Relaxed point defects in CaTbAlTe4 (Pnma)

Each is one defect in a periodic cell, named by the atoms that it adds and removes. Nearby atoms may have rearranged, and its site needn't be the most stable one. Unless it was free, the lattice is the bulk crystal's, which may come from another functional.

Ca in place of one Te atom (Al8Ca9Tb8Te31, charge -2), loosely relaxed in r2SCAN+rVV10:
56
Lattice="0 8.8649 -7.1901 0 8.8649 7.1901 15.1981 0 0" pbc="T T T"
Ca 15.164 8.875 -7.144
Te 10.155 8.982 -5.423
Te 6.453 11.077 -5.391
Te 6.14 6.664 -5.267
Te 2.396 8.973 -5.152
Al 3.877 11.082 -3.753
Tb 3.538 6.583 -3.646
Ca 7.598 8.818 -3.553
Tb 11.536 11.085 -3.649
Ca 0.807 11.095 -3.233
Al 13.802 6.665 -2.913
Te 1.01 6.709 -1.876
Te 8.98 11.081 -1.916
Te 12.538 4.622 -1.809
Te 4.972 8.608 -1.77
Te 12.594 8.755 -1.817
Te 12.586 13.41 -1.813
Te 4.981 13.556 -1.771
Te 4.891 4.505 -1.71
Te 8.628 6.551 -1.664
Te 8.636 15.612 -1.673
Te 1.406 2.216 -1.634
Al 6.197 6.528 -0.659
Al 6.208 15.636 -0.66
Tb 3.659 11.082 -0.494
Tb 11.148 6.677 0.049
Ca 15.161 4.419 0.051
Ca 0.01 8.995 0.07
Ca 0.005 13.165 0.071
Tb 11.148 15.496 0.056
Tb 3.879 2.208 0.289
Al 8.885 2.216 0.66
Al 8.799 11.082 0.655
Te 6.336 11.079 1.496
Te 13.745 6.718 1.693
Te 13.755 15.444 1.693
Te 13.851 2.216 1.763
Te 10.154 4.313 1.76
Te 10.111 9.046 1.767
Te 2.634 9.071 1.777
Te 2.637 13.089 1.773
Te 10.105 13.12 1.763
Te 6.143 6.638 1.925
Te 2.413 4.33 2.021
Te 14.117 11.08 2.099
Al 1.41 11.081 2.971
Tb 3.54 6.708 3.547
Ca 7.439 8.943 3.549
Ca 7.436 13.223 3.549
Ca 7.602 4.479 3.631
Tb 11.515 11.087 3.645
Al 13.794 6.633 4.277
Te 8.953 11.084 5.235
Te 1.008 6.575 5.302
Te 12.539 8.679 5.379
Te 4.895 8.793 5.482

Ca in place of one Te atom (Al8Ca9Tb8Te31, charge -4), loosely relaxed in r2SCAN+rVV10:
56
Lattice="0 8.8649 -7.1901 0 8.8649 7.1901 15.1981 0 0" pbc="T T T"
Te 10.297 8.836 -5.503
Te 2.677 8.939 -5.501
Te 6.281 6.653 -5.3
Al 1.125 11.093 -4.345
Ca 7.69 9.009 -3.789
Tb 11.328 11.081 -3.774
Tb 3.676 6.749 -3.658
Ca 3.971 11.097 -3.599
Ca 7.708 4.39 -3.536
Al 13.884 6.737 -2.93
Te 12.618 4.666 -1.866
Te 1.126 6.692 -1.947
Te 12.681 8.827 -1.867
Te 8.964 11.076 -1.922
Te 12.683 13.332 -1.862
Te 5.092 4.606 -1.793
Te 8.747 6.757 -1.769
Te 5.094 8.776 -1.775
Te 5.102 13.393 -1.767
Te 8.734 15.41 -1.753
Te 1.416 2.212 -1.728
Te 9.02 2.217 -1.673
Te 1.434 11.08 -1.546
Al 6.36 6.642 -0.714
Al 6.344 15.539 -0.709
Tb 3.951 2.231 -0.146
Ca 0.033 4.435 -0.07
Tb 11.265 6.746 -0.016
Tb 11.263 15.414 -0.014
Ca 0.041 8.896 0.058
Tb 3.915 11.075 0.099
Ca 0.051 13.264 0.069
Al 8.927 11.071 0.694
Al 8.629 2.224 1.159
Te 13.961 2.206 1.725
Te 2.691 4.386 1.675
Te 10.299 4.476 1.706
Te 13.851 6.635 1.669
Te 13.841 15.52 1.673
Te 10.236 9.03 1.801
Te 6.518 11.083 1.753
Te 10.244 13.109 1.794
Te 6.298 6.651 1.888
Te 2.626 8.949 1.869
Te 2.644 13.195 1.884
Te 14.064 11.079 1.978
Al 1.352 11.075 2.838
Ca 7.696 4.293 3.41
Tb 3.702 6.561 3.535
Ca 7.702 8.91 3.662
Tb 11.51 11.075 3.757
Al 13.899 6.546 4.255
Te 1.138 6.589 5.247
Te 12.629 8.612 5.315
Te 5.077 8.709 5.396
Ca 0.039 8.85 7.121

Ca in place of one Te atom (Al8Ca9Tb8Te31, charge +3, atomic moments summing to 0.3 μB), loosely relaxed in r2SCAN+rVV10:
56
Lattice="0 8.8649 -7.1901 0 8.8649 7.1901 15.1981 0 0" pbc="T T T"
Te 13.711 6.784 -5.442
Te 10.188 9.026 -5.358
Te 2.576 9.08 -5.419
Te 13.961 11.08 -5.344
Te 6.08 6.632 -5.226
Al 1.095 11.083 -4.291
Tb 3.475 6.653 -3.633
Ca 7.601 8.841 -3.606
Ca 4.214 11.082 -3.629
Ca 7.664 4.516 -3.502
Tb 11.515 11.092 -3.47
Al 13.75 6.72 -2.877
Te 0.993 6.774 -1.915
Te 8.896 11.083 -1.879
Te 12.506 4.649 -1.826
Te 4.937 4.676 -1.79
Te 1.35 2.214 -1.726
Te 4.879 8.769 -1.696
Te 12.541 8.762 -1.73
Te 4.876 13.395 -1.688
Te 12.531 13.411 -1.722
Te 8.59 6.744 -1.559
Te 8.592 15.428 -1.556
Al 6.201 6.637 -0.588
Al 6.201 15.531 -0.59
Tb 3.97 2.215 -0.266
Ca 15.116 4.43 -0.075
Tb 11.154 6.665 0.086
Tb 11.153 15.521 0.089
Ca 15.033 8.754 0.171
Ca 15.033 13.407 0.175
Tb 4.237 11.073 0.328
Al 9.051 2.224 0.695
Al 9.034 11.086 0.691
Te 6.508 2.22 1.557
Te 2.578 4.217 1.764
Te 10.184 4.286 1.829
Te 13.708 6.515 1.752
Te 2.532 9.023 1.78
Te 10.224 9.035 1.823
Te 2.538 13.128 1.788
Te 10.222 13.139 1.819
Te 6.655 11.085 1.854
Te 14.08 11.081 1.926
Te 6.085 6.671 1.966
Al 1.289 11.074 2.905
Ca 7.601 4.462 3.59
Tb 3.482 6.636 3.558
Ca 7.664 8.79 3.691
Tb 11.571 11.092 3.693
Al 13.75 6.582 4.317
Te 0.995 6.51 5.272
Te 8.989 11.087 5.334
Te 4.932 8.626 5.392
Te 12.509 8.658 5.357
Ca 15.121 8.862 7.111

Ca in place of one Te atom (Al8Ca9Tb8Te31, charge +1, atomic moments summing to 0.5 μB), loosely relaxed in r2SCAN+rVV10:
56
Lattice="0 8.8649 -7.1901 0 8.8649 7.1901 15.1981 0 0" pbc="T T T"
Ca 15.146 8.905 -7.146
Te 10.167 9.021 -5.395
Te 6.127 6.635 -5.271
Te 2.509 9.072 -5.283
Te 14.057 11.091 -5.192
Tb 3.537 6.658 -3.653
Ca 7.589 4.449 -3.556
Ca 7.593 8.822 -3.582
Al 1.031 11.063 -3.627
Ca 4.123 11.071 -3.485
Tb 11.54 11.095 -3.547
Al 13.797 6.653 -2.903
Te 1.024 6.683 -1.918
Te 8.944 11.078 -1.898
Te 4.914 4.574 -1.794
Te 12.547 4.604 -1.804
Te 12.542 8.714 -1.812
Te 12.549 13.464 -1.808
Te 1.315 2.228 -1.704
Te 4.937 8.679 -1.681
Te 4.926 13.467 -1.681
Te 8.626 6.649 -1.615
Te 8.622 15.502 -1.611
Al 6.205 15.606 -0.651
Al 6.214 6.54 -0.646
Tb 3.86 2.214 -0.074
Ca 15.114 8.846 0.004
Ca 15.121 13.359 0.018
Ca 15.152 4.417 0.053
Tb 11.167 6.664 0.055
Tb 4.099 11.065 0.131
Tb 11.166 15.519 0.051
Al 8.984 2.221 0.683
Al 8.976 11.082 0.678
Te 6.477 2.211 1.619
Te 13.739 6.652 1.707
Te 6.568 11.074 1.727
Te 13.731 15.543 1.712
Te 10.159 4.289 1.796
Te 2.509 9.021 1.783
Te 10.199 9.03 1.797
Te 2.526 13.13 1.779
Te 10.193 13.142 1.788
Te 2.515 4.212 1.911
Te 6.131 6.654 1.923
Te 14.083 11.101 1.866
Al 1.286 11.081 2.911
Tb 3.544 6.623 3.538
Ca 7.584 4.465 3.612
Ca 7.592 8.84 3.64
Tb 11.581 11.095 3.643
Al 13.802 6.662 4.283
Te 1.028 6.641 5.269
Te 8.997 11.081 5.308
Te 4.91 8.713 5.391
Te 12.547 8.707 5.38

Ca in place of one Te atom (Al8Ca9Tb8Te31, charge -1, atomic moments summing to 0.4 μB), loosely relaxed in r2SCAN+rVV10:
56
Lattice="0 8.8649 -7.1901 0 8.8649 7.1901 15.1981 0 0" pbc="T T T"
Ca 15.163 8.874 -7.163
Te 10.129 8.979 -5.434
Te 6.131 6.656 -5.268
Te 2.411 8.995 -5.149
Al 3.852 11.08 -3.666
Tb 11.512 11.087 -3.67
Tb 3.539 6.577 -3.64
Ca 7.593 8.81 -3.548
Ca 0.756 11.094 -3.27
Al 13.797 6.679 -2.911
Te 1.009 6.718 -1.887
Te 8.973 11.082 -1.921
Te 12.533 4.636 -1.822
Te 4.971 8.591 -1.764
Te 12.616 8.788 -1.816
Te 12.605 13.382 -1.812
Te 4.977 13.569 -1.763
Te 4.896 4.498 -1.715
Te 8.62 6.543 -1.659
Te 8.621 15.62 -1.661
Te 1.423 2.214 -1.637
Al 6.198 6.516 -0.651
Al 6.201 15.647 -0.651
Tb 3.757 11.079 -0.436
Ca 15.159 4.416 0.032
Tb 11.15 6.694 0.027
Tb 11.148 15.482 0.032
Ca 15.186 8.936 0.104
Ca 15.175 13.222 0.107
Tb 3.889 2.206 0.272
Al 8.821 11.081 0.648
Al 8.9 2.217 0.659
Te 6.358 11.08 1.503
Te 13.83 2.212 1.728
Te 10.125 4.321 1.748
Te 13.725 6.673 1.698
Te 13.727 15.491 1.698
Te 6.478 2.214 1.793
Te 10.119 9.048 1.77
Te 2.633 9.078 1.768
Te 2.63 13.088 1.758
Te 10.11 13.12 1.764
Te 6.136 6.646 1.923
Te 2.429 4.304 2.026
Te 14.128 11.078 2.08
Al 1.409 11.083 2.97
Ca 7.595 4.488 3.638
Tb 3.541 6.712 3.551
Ca 7.453 8.941 3.552
Tb 11.527 11.088 3.637
Ca 7.45 13.224 3.553
Al 13.792 6.621 4.28
Te 1.01 6.563 5.296
Te 8.969 11.084 5.255
Te 12.536 8.668 5.367
Te 4.898 8.799 5.474

Ca in place of one Te atom (Al8Ca9Tb8Te31, charge -3, atomic moments summing to 0.4 μB), loosely relaxed in r2SCAN+rVV10:
56
Lattice="0 8.8649 -7.1901 0 8.8649 7.1901 15.1981 0 0" pbc="T T T"
Te 2.658 8.936 -5.52
Te 10.288 8.875 -5.513
Te 6.28 6.645 -5.296
Al 1.099 11.091 -4.314
Ca 7.685 9.004 -3.795
Tb 11.369 11.081 -3.755
Tb 3.681 6.757 -3.663
Ca 3.937 11.093 -3.606
Ca 7.703 4.401 -3.543
Al 13.892 6.732 -2.937
Te 12.63 4.662 -1.865
Te 1.128 6.699 -1.947
Te 12.666 8.803 -1.864
Te 8.973 11.077 -1.933
Te 12.67 13.354 -1.861
Te 5.085 4.628 -1.792
Te 8.741 6.766 -1.767
Te 5.091 8.796 -1.775
Te 5.1 13.37 -1.775
Te 8.732 15.404 -1.756
Te 1.48 2.215 -1.72
Te 9.014 2.222 -1.709
Te 1.448 11.08 -1.52
Al 6.36 6.657 -0.706
Al 6.348 15.513 -0.702
Tb 4.046 2.231 -0.085
Ca 0.031 4.438 -0.085
Tb 11.248 6.734 -0.007
Tb 11.248 15.431 -0.009
Ca 0.027 8.893 0.063
Tb 3.917 11.075 0.148
Ca 0.031 13.266 0.068
Al 8.943 11.073 0.681
Al 8.606 2.22 1.088
Te 13.961 2.207 1.721
Te 2.671 4.386 1.66
Te 10.287 4.426 1.682
Te 13.843 6.627 1.667
Te 6.532 11.082 1.746
Te 13.836 15.53 1.67
Te 10.251 9.038 1.803
Te 10.257 13.108 1.791
Te 6.295 6.659 1.891
Te 2.611 8.939 1.882
Te 2.619 13.214 1.891
Te 14.083 11.079 2.001
Al 1.36 11.076 2.859
Ca 7.693 4.299 3.401
Tb 3.7 6.549 3.529
Ca 7.694 8.903 3.658
Tb 11.503 11.077 3.756
Al 13.905 6.552 4.249
Te 1.138 6.584 5.244
Te 12.643 8.622 5.316
Te 5.069 8.677 5.406
Ca 0.036 8.85 7.104

Tb in place of one Te atom (Al8Ca8Tb9Te31, charge +1, atomic moments summing to 1.1 μB), relaxed in r2SCAN+rVV10:
56
Lattice="0 8.8649 -7.1901 0 8.8649 7.1901 15.1981 0 0" pbc="T T T"
Te 10.15 9.025 -5.403
Te 6.1 6.717 -5.326
Te 14.207 11.136 -5.136
Al 1.649 10.793 -4.536
Ca 7.544 4.455 -3.568
Tb 11.631 11.083 -3.618
Ca 7.571 8.938 -3.535
Tb 3.608 6.582 -3.443
Al 13.814 6.652 -2.942
Te 1.028 6.658 -1.945
Te 12.575 8.712 -1.852
Te 9.052 11.16 -1.917
Te 12.576 4.618 -1.805
Te 1.521 11.093 -1.845
Te 12.526 13.502 -1.841
Te 4.968 4.491 -1.69
Te 8.643 6.681 -1.664
Te 4.966 8.721 -1.741
Te 5.018 13.568 -1.678
Te 1.408 2.244 -1.638
Al 6.212 6.609 -0.681
Al 6.493 15.614 -0.713
Ca 0.029 8.925 -0.074
Ca 15.131 13.183 -0.114
Tb 11.182 6.696 0.04
Tb 3.931 11.076 -0.033
Ca 15.139 0.126 0.091
Ca 15.176 4.467 0.076
Tb 3.362 15.55 0.126
Tb 11.254 15.553 0.112
Tb 3.782 2.094 0.28
Al 8.917 2.227 0.676
Al 8.95 11.132 0.652
Te 6.512 11.153 1.607
Te 6.495 2.254 1.691
Te 10.218 4.274 1.731
Te 13.785 6.738 1.711
Te 13.88 15.477 1.665
Te 2.595 4.425 1.827
Te 10.194 9.083 1.768
Te 10.17 13.194 1.79
Te 6.207 6.716 1.901
Te 2.595 9.058 1.851
Te 14.098 11.071 1.938
Te 2.522 13.14 1.888
Al 1.265 10.998 2.989
Tb 3.634 6.665 3.488
Ca 7.643 4.491 3.557
Ca 7.567 8.951 3.558
Tb 11.555 11.138 3.647
Al 13.739 6.695 4.277
Te 1.067 6.717 5.263
Te 8.981 11.111 5.293
Te 8.812 6.738 5.434
Te 12.579 8.759 5.403
Te 4.961 8.728 5.513

Tb in place of one Te atom (Al8Ca8Tb9Te31, charge +3), loosely relaxed in r2SCAN+rVV10:
56
Lattice="0 8.8649 -7.1901 0 8.8649 7.1901 15.1981 0 0" pbc="T T T"
Ca 15.125 8.881 -7.15
Te 10.19 9.023 -5.377
Te 2.622 9.115 -5.383
Te 6.084 6.625 -5.256
Te 14.137 11.06 -5.096
Tb 3.456 6.665 -3.68
Al 1.154 11.081 -3.684
Ca 7.62 8.831 -3.619
Tb 4.174 11.1 -3.648
Ca 7.638 4.504 -3.535
Tb 11.55 11.078 -3.484
Al 13.771 6.641 -2.879
Te 1.008 6.681 -1.899
Te 8.911 11.09 -1.907
Te 12.521 4.593 -1.788
Te 4.919 4.694 -1.811
Te 12.533 8.699 -1.779
Te 12.52 13.446 -1.764
Te 1.29 2.204 -1.724
Te 4.885 8.802 -1.746
Te 4.892 13.383 -1.734
Te 8.601 6.73 -1.588
Te 8.606 15.481 -1.588
Al 6.221 6.62 -0.612
Al 6.226 15.585 -0.612
Tb 3.909 2.231 -0.294
Ca 15.102 4.377 0.042
Tb 11.163 6.657 0.078
Ca 15.054 8.772 0.082
Ca 15.059 13.355 0.07
Tb 11.168 15.508 0.086
Tb 4.147 11.083 0.279
Al 9.069 2.219 0.67
Al 9 11.088 0.665
Te 6.479 2.235 1.567
Te 13.719 6.572 1.745
Te 13.73 15.556 1.74
Te 2.611 4.207 1.8
Te 10.2 4.269 1.813
Te 2.507 9.025 1.771
Te 10.193 9.033 1.797
Te 6.599 11.104 1.781
Te 2.507 13.131 1.782
Te 10.203 13.13 1.806
Te 6.092 6.694 1.937
Te 14.059 11.073 1.877
Al 1.247 11.073 2.897
Tb 3.47 6.642 3.514
Ca 7.635 4.498 3.578
Ca 7.623 8.831 3.65
Tb 11.567 11.075 3.671
Al 13.767 6.631 4.316
Te 1.011 6.576 5.279
Te 8.963 11.092 5.314
Te 4.909 8.639 5.372
Te 12.536 8.693 5.4

Tb in place of one Te atom (Al8Ca8Tb9Te31, charge +5), loosely relaxed in r2SCAN+rVV10:
56
Lattice="0 8.8649 -7.1901 0 8.8649 7.1901 15.1981 0 0" pbc="T T T"
Te 13.73 6.857 -5.436
Te 2.659 9.085 -5.38
Te 10.252 9.033 -5.343
Te 6.02 6.625 -5.198
Al 1.072 11.077 -4.892
Tb 4.399 11.058 -3.684
Tb 3.44 6.574 -3.567
Ca 7.69 8.765 -3.614
Ca 7.644 4.508 -3.5
Tb 11.469 11.101 -3.381
Al 13.714 6.787 -2.878
Te 12.449 4.712 -1.869
Te 0.966 6.894 -1.912
Te 8.833 11.07 -1.881
Te 0.964 15.33 -1.91
Te 1.386 2.231 -1.689
Te 4.942 4.714 -1.727
Te 4.875 8.816 -1.725
Te 12.536 8.811 -1.685
Te 4.85 13.322 -1.726
Te 12.544 13.371 -1.664
Te 8.595 6.712 -1.533
Te 8.592 15.409 -1.517
Al 6.238 6.668 -0.543
Al 6.225 15.471 -0.549
Tb 4.06 2.197 -0.358
Ca 15.059 4.504 -0.203
Tb 11.162 6.7 0.111
Tb 11.162 15.489 0.124
Ca 14.98 8.78 0.259
Ca 15.01 13.425 0.257
Tb 4.24 11.062 0.393
Al 9.197 2.226 0.678
Al 9.015 11.087 0.693
Te 6.556 2.205 1.563
Te 13.869 2.246 1.742
Te 2.677 4.188 1.809
Te 10.237 4.291 1.843
Te 13.724 6.471 1.758
Te 2.519 9.016 1.801
Te 10.222 9.051 1.821
Te 2.546 13.129 1.799
Te 10.187 13.139 1.828
Te 6.65 11.05 1.892
Te 6.037 6.665 1.997
Te 14.076 11.108 2.008
Al 1.295 11.08 2.927
Ca 7.671 4.505 3.582
Tb 3.444 6.701 3.616
Ca 7.698 8.758 3.699
Tb 11.538 11.105 3.708
Al 13.708 6.535 4.317
Te 12.413 8.6 5.306
Te 8.945 11.084 5.348
Te 4.959 8.57 5.438
Ca 15.013 8.847 6.973

Tb in place of one Te atom (Al8Ca8Tb9Te31, charge -1, atomic moments summing to 1.1 μB), relaxed in r2SCAN+rVV10:
56
Lattice="0 8.8649 -7.1901 0 8.8649 7.1901 15.1981 0 0" pbc="T T T"
Te 2.689 8.933 -5.513
Te 10.217 9.014 -5.463
Te 6.253 6.642 -5.338
Al 1.18 11.077 -4.305
Ca 7.569 9.002 -3.79
Tb 3.662 6.733 -3.657
Tb 11.551 11.083 -3.637
Tb 3.881 11.086 -3.532
Al 13.881 6.725 -2.932
Te 8.996 11.081 -1.964
Te 12.618 4.649 -1.868
Te 1.117 6.718 -1.946
Te 5.084 4.592 -1.806
Te 8.727 6.78 -1.778
Te 5.037 8.747 -1.752
Te 12.629 8.753 -1.8
Te 5.054 13.407 -1.752
Te 12.625 13.412 -1.803
Te 8.722 15.392 -1.77
Te 1.64 2.215 -1.613
Te 1.367 11.077 -1.562
Al 6.359 6.608 -0.731
Al 6.352 15.553 -0.728
Ca 0.053 4.442 -0.105
Tb 11.205 6.641 0.035
Tb 11.208 15.532 0.036
Tb 4.274 2.221 0.063
Ca 0.014 8.866 0.106
Tb 3.917 11.073 0.057
Ca 0.011 13.292 0.103
Al 8.944 11.08 0.627
Al 8.508 2.219 0.84
Te 10.219 4.284 1.725
Te 2.7 4.369 1.673
Te 13.803 6.583 1.677
Te 10.25 9.061 1.732
Te 6.548 11.082 1.659
Te 10.257 13.098 1.723
Te 13.806 15.576 1.677
Te 14.062 2.217 1.785
Te 6.259 6.653 1.849
Te 2.632 8.976 1.892
Te 2.634 13.182 1.887
Te 14.183 11.08 2.079
Al 1.447 11.08 2.988
Ca 7.582 4.304 3.403
Tb 3.672 6.56 3.539
Ca 7.684 8.882 3.595
Ca 7.696 13.284 3.591
Tb 11.571 11.084 3.687
Al 13.884 6.571 4.257
Te 1.119 6.574 5.244
Te 12.62 8.648 5.315
Te 5.073 8.704 5.391
Te 9.046 11.082 5.369
Ca 0.051 8.854 7.083

Tb in place of one Te atom (Al8Ca8Tb9Te31, charge -3), relaxed in r2SCAN+rVV10:
56
Lattice="0 8.8649 -7.1901 0 8.8649 7.1901 15.1981 0 0" pbc="T T T"
Te 10.293 8.843 -5.488
Te 2.671 8.864 -5.526
Te 6.28 6.635 -5.311
Al 1.189 11.079 -4.35
Ca 7.611 9.065 -3.841
Tb 11.369 11.081 -3.758
Tb 3.698 6.781 -3.638
Tb 3.906 11.085 -3.61
Ca 7.69 4.403 -3.535
Al 13.883 6.742 -2.944
Te 1.116 6.703 -1.953
Te 12.624 4.664 -1.87
Te 12.665 8.815 -1.858
Te 8.978 11.078 -1.944
Te 12.665 13.35 -1.86
Te 5.073 4.585 -1.781
Te 8.711 6.8 -1.781
Te 5.08 8.789 -1.77
Te 5.098 13.37 -1.776
Te 8.702 15.369 -1.772
Te 1.54 2.217 -1.654
Te 9.033 2.214 -1.684
Te 1.383 11.081 -1.575
Al 6.329 6.63 -0.724
Al 6.32 15.534 -0.718
Ca 0.036 4.45 -0.084
Tb 4.106 2.228 0.032
Tb 11.224 6.738 -0.027
Tb 3.925 11.077 0.033
Tb 11.223 15.43 -0.025
Ca 0.036 8.884 0.084
Ca 0.029 13.276 0.084
Al 8.923 11.076 0.662
Al 8.667 2.223 1.094
Te 2.681 4.44 1.663
Te 10.301 4.46 1.707
Te 13.823 6.629 1.659
Te 6.53 11.079 1.723
Te 13.816 15.536 1.662
Te 14.034 2.217 1.787
Te 10.234 9.055 1.79
Te 10.242 13.095 1.78
Te 6.289 6.663 1.873
Te 2.642 8.975 1.885
Te 2.638 13.185 1.881
Te 14.136 11.08 2.055
Al 1.425 11.081 2.933
Ca 7.626 4.24 3.353
Tb 3.71 6.516 3.554
Ca 7.678 8.894 3.663
Tb 11.533 11.08 3.744
Al 13.891 6.551 4.241
Te 1.123 6.587 5.238
Te 12.627 8.626 5.314
Te 5.058 8.709 5.418
Ca 0.035 8.847 7.103

Tb in place of one Te atom (Al8Ca8Tb9Te31, charge +2, atomic moments summing to 0.6 μB), loosely relaxed in r2SCAN+rVV10:
56
Lattice="0 8.8649 -7.1901 0 8.8649 7.1901 15.1981 0 0" pbc="T T T"
Ca 15.14 8.894 -7.159
Te 10.19 9.022 -5.384
Te 6.111 6.631 -5.279
Te 2.552 9.075 -5.312
Te 14.109 11.074 -5.128
Tb 3.509 6.637 -3.667
Al 1.107 11.086 -3.668
Ca 7.589 4.457 -3.561
Ca 7.615 8.819 -3.604
Tb 4.119 11.09 -3.552
Tb 11.55 11.083 -3.504
Al 13.79 6.653 -2.885
Te 1.022 6.687 -1.901
Te 8.93 11.086 -1.91
Te 4.91 4.608 -1.798
Te 12.535 4.603 -1.797
Te 12.547 8.71 -1.778
Te 12.542 13.447 -1.772
Te 1.334 2.209 -1.707
Te 4.929 8.72 -1.735
Te 4.926 13.456 -1.728
Te 8.618 6.67 -1.618
Te 8.621 15.516 -1.619
Al 6.224 6.554 -0.646
Al 6.225 15.625 -0.648
Tb 3.892 2.227 -0.095
Ca 15.13 4.387 0.033
Tb 11.157 6.662 0.068
Ca 15.08 8.786 0.083
Tb 4.094 11.079 0.099
Ca 15.079 13.366 0.082
Tb 11.16 15.507 0.07
Al 9.032 2.22 0.688
Al 8.968 11.085 0.665
Te 6.478 2.225 1.62
Te 13.717 6.584 1.732
Te 6.549 11.088 1.706
Te 13.72 15.57 1.732
Te 10.192 4.277 1.81
Te 2.529 9.037 1.76
Te 10.182 9.035 1.796
Te 2.529 13.123 1.765
Te 10.184 13.129 1.8
Te 2.552 4.238 1.871
Te 6.115 6.68 1.914
Te 14.077 11.079 1.897
Al 1.285 11.077 2.911
Tb 3.517 6.666 3.528
Ca 7.617 4.494 3.592
Ca 7.584 8.858 3.628
Tb 11.564 11.082 3.662
Al 13.788 6.637 4.305
Te 1.023 6.591 5.283
Te 8.969 11.087 5.319
Te 4.906 8.702 5.387
Te 12.54 8.691 5.391

Tb in place of one Te atom (Al8Ca8Tb9Te31, charge +4, atomic moments summing to 0.4 μB), loosely relaxed in r2SCAN+rVV10:
56
Lattice="0 8.8649 -7.1901 0 8.8649 7.1901 15.1981 0 0" pbc="T T T"
Te 13.715 6.769 -5.429
Te 10.221 9.031 -5.354
Te 2.647 9.1 -5.428
Te 6.059 6.62 -5.232
Te 14.021 11.075 -5.231
Al 1.172 11.089 -4.272
Tb 4.265 11.088 -3.672
Tb 3.444 6.628 -3.638
Ca 7.641 8.81 -3.622
Ca 7.666 4.52 -3.514
Tb 11.506 11.086 -3.416
Al 13.742 6.679 -2.866
Te 0.989 6.749 -1.899
Te 8.866 11.086 -1.887
Te 12.492 4.624 -1.799
Te 4.939 4.71 -1.789
Te 1.324 2.208 -1.718
Te 12.532 8.733 -1.737
Te 4.865 8.822 -1.739
Te 4.869 13.353 -1.731
Te 12.521 13.43 -1.729
Te 8.592 6.743 -1.558
Te 8.597 15.442 -1.557
Al 6.221 6.648 -0.582
Al 6.223 15.538 -0.585
Tb 3.977 2.224 -0.353
Ca 15.088 4.413 -0.047
Tb 11.156 6.666 0.096
Tb 11.162 15.511 0.099
Ca 15.014 8.75 0.164
Ca 15.011 13.397 0.167
Tb 4.213 11.079 0.353
Al 9.125 2.219 0.675
Al 9.016 11.086 0.685
Te 6.499 2.224 1.562
Te 2.646 4.212 1.755
Te 10.218 4.271 1.832
Te 13.707 6.516 1.759
Te 2.512 9.024 1.774
Te 10.206 9.034 1.814
Te 2.514 13.128 1.783
Te 10.212 13.134 1.814
Te 6.637 11.092 1.852
Te 14.058 11.073 1.92
Te 6.06 6.689 1.962
Al 1.258 11.073 2.905
Ca 7.647 4.501 3.573
Tb 3.452 6.672 3.558
Ca 7.659 8.796 3.674
Tb 11.555 11.085 3.688
Al 13.742 6.608 4.322
Te 0.99 6.522 5.286
Te 8.955 11.087 5.331
Te 4.932 8.609 5.393
Te 12.501 8.672 5.377
Ca 15.097 8.866 7.141

Tb in place of one Te atom (Al8Ca8Tb9Te31, charge -2, atomic moments summing to 0.5 μB), relaxed in r2SCAN+rVV10:
56
Lattice="0 8.8649 -7.1901 0 8.8649 7.1901 15.1981 0 0" pbc="T T T"
Te 2.659 8.875 -5.518
Te 10.25 8.979 -5.462
Te 6.278 6.639 -5.323
Al 1.171 11.074 -4.336
Ca 7.596 9.006 -3.795
Tb 11.536 11.081 -3.655
Ca 7.685 4.411 -3.572
Tb 3.709 6.792 -3.632
Tb 3.866 11.082 -3.575
Al 13.896 6.734 -2.931
Te 9.008 11.083 -1.957
Te 12.617 4.663 -1.871
Te 1.127 6.712 -1.945
Te 9.05 2.215 -1.786
Te 5.068 4.571 -1.795
Te 8.714 6.769 -1.764
Te 5.098 8.807 -1.76
Te 12.649 8.768 -1.804
Te 5.107 13.362 -1.769
Te 12.638 13.397 -1.806
Te 8.71 15.397 -1.76
Te 1.558 2.217 -1.664
Te 1.368 11.082 -1.554
Al 6.319 6.613 -0.74
Al 6.319 15.544 -0.728
Ca 0.048 4.447 -0.105
Tb 4.105 2.224 0.044
Tb 11.206 6.666 0.025
Tb 11.206 15.506 0.026
Ca 0.041 8.868 0.106
Tb 3.92 11.079 0.052
Ca 0.036 13.294 0.103
Al 8.937 11.077 0.641
Al 8.544 2.221 0.901
Te 10.255 4.319 1.729
Te 2.665 4.423 1.671
Te 13.804 6.593 1.676
Te 6.547 11.082 1.686
Te 10.25 13.096 1.743
Te 13.806 15.568 1.677
Te 14.038 2.214 1.763
Te 10.244 9.059 1.754
Te 6.278 6.658 1.854
Te 2.651 8.962 1.884
Te 2.649 13.202 1.882
Te 14.16 11.083 2.049
Al 1.45 11.083 2.925
Ca 7.604 4.301 3.393
Tb 3.712 6.508 3.554
Ca 7.67 8.886 3.622
Tb 11.573 11.083 3.7
Al 13.897 6.56 4.256
Te 1.127 6.579 5.241
Te 12.619 8.63 5.312
Te 5.059 8.713 5.411
Ca 0.047 8.848 7.081
